Relaxed structures from a DFT study of CH3C(C)CH2 adsorbed on Ir(111)

They can include metastable forms and reference structures, such as a clean host or a free molecule. Learned potentials proposed many of the starting structures, and made any amorphous part.

A slab (C4H5Ir96), relaxed in rev-vdW-DF2 with the first 64 atoms held:
105
Lattice="10.9144 0 0 -5.4572 9.4522 0 0 0 30" pbc="T T F"
Ir 1.364 0.788 6
Ir 4.093 0.788 6
Ir 6.822 0.788 6
Ir 9.55 0.788 6
Ir 0 3.151 6
Ir 2.729 3.151 6
Ir 5.457 3.151 6
Ir 8.186 3.151 6
Ir -1.364 5.514 6
Ir 1.364 5.514 6
Ir 4.093 5.514 6
Ir 6.822 5.514 6
Ir -2.729 7.877 6
Ir 0 7.877 6
Ir 2.729 7.877 6
Ir 5.457 7.877 6
Ir 0 0 8.228
Ir 2.729 0 8.228
Ir 5.457 0 8.228
Ir 8.186 0 8.228
Ir -1.364 2.363 8.228
Ir 1.364 2.363 8.228
Ir 4.093 2.363 8.228
Ir 6.822 2.363 8.228
Ir -2.729 4.726 8.228
Ir 0 4.726 8.228
Ir 2.729 4.726 8.228
Ir 5.457 4.726 8.228
Ir -4.093 7.089 8.228
Ir -1.364 7.089 8.228
Ir 1.364 7.089 8.228
Ir 4.093 7.089 8.228
Ir 0 1.575 10.456
Ir 2.729 1.575 10.456
Ir 5.457 1.575 10.456
Ir 8.186 1.575 10.456
Ir -1.364 3.938 10.456
Ir 1.364 3.938 10.456
Ir 4.093 3.938 10.456
Ir 6.822 3.938 10.456
Ir -2.729 6.301 10.456
Ir 0 6.301 10.456
Ir 2.729 6.301 10.456
Ir 5.457 6.301 10.456
Ir -4.093 8.665 10.456
Ir -1.364 8.665 10.456
Ir 1.364 8.665 10.456
Ir 4.093 8.665 10.456
Ir 1.364 0.788 12.684
Ir 4.093 0.788 12.684
Ir 6.822 0.788 12.684
Ir 9.55 0.788 12.684
Ir 0 3.151 12.684
Ir 2.729 3.151 12.684
Ir 5.457 3.151 12.684
Ir 8.186 3.151 12.684
Ir -1.364 5.514 12.684
Ir 1.364 5.514 12.684
Ir 4.093 5.514 12.684
Ir 6.822 5.514 12.684
Ir -2.729 7.877 12.684
Ir 0 7.877 12.684
Ir 2.729 7.877 12.684
Ir 5.457 7.877 12.684
Ir -1.348 2.375 14.914
Ir 1.36 2.356 14.883
Ir 4.095 2.363 14.895
Ir 6.833 2.366 14.897
Ir -2.707 4.724 14.91
Ir 0.008 4.722 14.878
Ir 2.726 4.737 14.915
Ir 5.458 4.725 14.906
Ir -1.356 7.082 14.91
Ir 1.374 7.079 14.919
Ir 4.079 7.077 14.911
Ir 6.82 7.078 14.901
Ir -2.729 9.445 14.902
Ir 0.005 9.448 14.896
Ir 2.732 9.45 14.902
Ir 5.452 9.444 14.898
Ir 0.01 1.516 17.079
Ir 2.743 1.553 17.085
Ir 5.473 1.574 17.078
Ir 8.204 1.587 17.086
Ir 1.456 3.854 17.112
Ir 4.124 3.918 17.084
Ir 6.847 3.929 17.088
Ir -2.762 6.316 17.078
Ir 5.452 6.291 17.086
Ir -0.004 6.361 17.114
Ir -4.087 8.65 17.081
Ir -1.359 8.675 17.076
Ir 1.376 8.701 17.075
Ir 4.093 8.652 17.081
Ir -1.367 3.924 17.221
Ir 2.73 6.3 17.245
C 0.134 4.678 18.351
C 0.502 5.787 19.195
C 1.981 6.097 19.258
H 2.566 5.283 19.712
H 2.161 7.04 19.793
H -1.451 6.078 20.076
C -0.397 6.311 20.281
H -0.287 7.401 20.383
H -0.114 5.851 21.243

A slab (C4H5Ir96), relaxed in rev-vdW-DF2 with the first 64 atoms held:
105
Lattice="10.9144 0 0 -5.4572 9.4522 0 0 0 30" pbc="T T F"
Ir 1.364 0.788 6
Ir 4.093 0.788 6
Ir 6.822 0.788 6
Ir 9.55 0.788 6
Ir 0 3.151 6
Ir 2.729 3.151 6
Ir 5.457 3.151 6
Ir 8.186 3.151 6
Ir -1.364 5.514 6
Ir 1.364 5.514 6
Ir 4.093 5.514 6
Ir 6.822 5.514 6
Ir -2.729 7.877 6
Ir 0 7.877 6
Ir 2.729 7.877 6
Ir 5.457 7.877 6
Ir 0 0 8.228
Ir 2.729 0 8.228
Ir 5.457 0 8.228
Ir 8.186 0 8.228
Ir -1.364 2.363 8.228
Ir 1.364 2.363 8.228
Ir 4.093 2.363 8.228
Ir 6.822 2.363 8.228
Ir -2.729 4.726 8.228
Ir 0 4.726 8.228
Ir 2.729 4.726 8.228
Ir 5.457 4.726 8.228
Ir -4.093 7.089 8.228
Ir -1.364 7.089 8.228
Ir 1.364 7.089 8.228
Ir 4.093 7.089 8.228
Ir 0 1.575 10.456
Ir 2.729 1.575 10.456
Ir 5.457 1.575 10.456
Ir 8.186 1.575 10.456
Ir -1.364 3.938 10.456
Ir 1.364 3.938 10.456
Ir 4.093 3.938 10.456
Ir 6.822 3.938 10.456
Ir -2.729 6.301 10.456
Ir 0 6.301 10.456
Ir 2.729 6.301 10.456
Ir 5.457 6.301 10.456
Ir -4.093 8.665 10.456
Ir -1.364 8.665 10.456
Ir 1.364 8.665 10.456
Ir 4.093 8.665 10.456
Ir 1.364 0.788 12.684
Ir 4.093 0.788 12.684
Ir 6.822 0.788 12.684
Ir 9.55 0.788 12.684
Ir 0 3.151 12.684
Ir 2.729 3.151 12.684
Ir 5.457 3.151 12.684
Ir 8.186 3.151 12.684
Ir -1.364 5.514 12.684
Ir 1.364 5.514 12.684
Ir 4.093 5.514 12.684
Ir 6.822 5.514 12.684
Ir -2.729 7.877 12.684
Ir 0 7.877 12.684
Ir 2.729 7.877 12.684
Ir 5.457 7.877 12.684
Ir 8.194 0.015 14.905
Ir 1.367 2.362 14.9
Ir 4.101 2.359 14.898
Ir 6.832 2.365 14.904
Ir 9.549 2.359 14.911
Ir -0.005 4.722 14.901
Ir 2.732 4.731 14.897
Ir 5.454 4.738 14.87
Ir 8.181 4.72 14.904
Ir -4.076 7.071 14.915
Ir -1.374 7.066 14.92
Ir 1.367 7.092 14.901
Ir 4.105 7.096 14.904
Ir -5.451 9.447 14.909
Ir -2.723 9.437 14.894
Ir 0.007 9.443 14.908
Ir 0.065 1.537 17.088
Ir 5.424 1.535 17.085
Ir 2.745 1.562 17.078
Ir 1.399 3.935 17.075
Ir 4.109 3.933 17.072
Ir 6.757 3.916 17.13
Ir -1.268 3.952 17.134
Ir 0.054 6.305 17.07
Ir 2.753 6.301 17.08
Ir 5.469 6.284 17.072
Ir -4.067 8.642 17.085
Ir -1.35 8.647 17.085
Ir 1.397 8.679 17.082
Ir 4.102 8.673 17.084
Ir 8.212 1.559 17.246
Ir -2.7 6.287 17.25
C 8.108 3.216 18.403
C -2.017 4.101 19.215
C -2.485 5.538 19.261
H 7.43 5.643 19.71
H -1.76 6.17 19.793
H -0.772 2.573 20.107
C -1.098 3.604 20.299
H -0.212 4.251 20.381
H -1.629 3.633 21.267

A slab (C4H5Ir96), relaxed in rev-vdW-DF2 with the first 64 atoms held:
105
Lattice="10.9144 0 0 -5.4572 9.4522 0 0 0 30" pbc="T T F"
Ir 1.364 0.788 6
Ir 4.093 0.788 6
Ir 6.822 0.788 6
Ir 9.55 0.788 6
Ir 0 3.151 6
Ir 2.729 3.151 6
Ir 5.457 3.151 6
Ir 8.186 3.151 6
Ir -1.364 5.514 6
Ir 1.364 5.514 6
Ir 4.093 5.514 6
Ir 6.822 5.514 6
Ir -2.729 7.877 6
Ir 0 7.877 6
Ir 2.729 7.877 6
Ir 5.457 7.877 6
Ir 0 0 8.228
Ir 2.729 0 8.228
Ir 5.457 0 8.228
Ir 8.186 0 8.228
Ir -1.364 2.363 8.228
Ir 1.364 2.363 8.228
Ir 4.093 2.363 8.228
Ir 6.822 2.363 8.228
Ir -2.729 4.726 8.228
Ir 0 4.726 8.228
Ir 2.729 4.726 8.228
Ir 5.457 4.726 8.228
Ir -4.093 7.089 8.228
Ir -1.364 7.089 8.228
Ir 1.364 7.089 8.228
Ir 4.093 7.089 8.228
Ir 0 1.575 10.456
Ir 2.729 1.575 10.456
Ir 5.457 1.575 10.456
Ir 8.186 1.575 10.456
Ir -1.364 3.938 10.456
Ir 1.364 3.938 10.456
Ir 4.093 3.938 10.456
Ir 6.822 3.938 10.456
Ir -2.729 6.301 10.456
Ir 0 6.301 10.456
Ir 2.729 6.301 10.456
Ir 5.457 6.301 10.456
Ir -4.093 8.665 10.456
Ir -1.364 8.665 10.456
Ir 1.364 8.665 10.456
Ir 4.093 8.665 10.456
Ir 1.364 0.788 12.684
Ir 4.093 0.788 12.684
Ir 6.822 0.788 12.684
Ir 9.55 0.788 12.684
Ir 0 3.151 12.684
Ir 2.729 3.151 12.684
Ir 5.457 3.151 12.684
Ir 8.186 3.151 12.684
Ir -1.364 5.514 12.684
Ir 1.364 5.514 12.684
Ir 4.093 5.514 12.684
Ir 6.822 5.514 12.684
Ir -2.729 7.877 12.684
Ir 0 7.877 12.684
Ir 2.729 7.877 12.684
Ir 5.457 7.877 12.684
Ir 0.008 -0.001 14.898
Ir 2.746 0.005 14.908
Ir 5.456 0.006 14.9
Ir -1.362 2.359 14.907
Ir 1.376 2.367 14.901
Ir 4.095 2.361 14.886
Ir 6.816 2.361 14.9
Ir -2.727 4.723 14.896
Ir 0.003 4.724 14.898
Ir 2.732 4.714 14.902
Ir 5.462 4.71 14.908
Ir -4.092 7.09 14.902
Ir -1.361 7.091 14.897
Ir 1.369 7.09 14.907
Ir 4.097 7.083 14.897
Ir 2.733 9.45 14.896
Ir 0.016 1.562 17.083
Ir 8.197 1.566 17.087
Ir -1.354 3.933 17.084
Ir 6.871 3.95 17.079
Ir 1.335 3.956 17.08
Ir -2.72 6.296 17.082
Ir 0.01 6.296 17.084
Ir 2.748 6.296 17.084
Ir 5.466 6.296 17.084
Ir -1.348 8.617 17.08
Ir -4.082 8.662 17.085
Ir 1.379 8.662 17.087
Ir 4.107 8.657 17.081
Ir 2.701 1.549 17.162
Ir 5.515 1.543 17.168
Ir 4.1 3.981 17.158
C 4.107 2.344 18.39
C 4.085 2.462 19.848
H 6.209 2.478 20.036
H 2.132 3.342 20.091
H 2.173 1.591 20.331
C 2.735 2.521 20.512
C 5.243 2.523 20.541
H 5.238 2.62 21.627
H 2.839 2.672 21.595
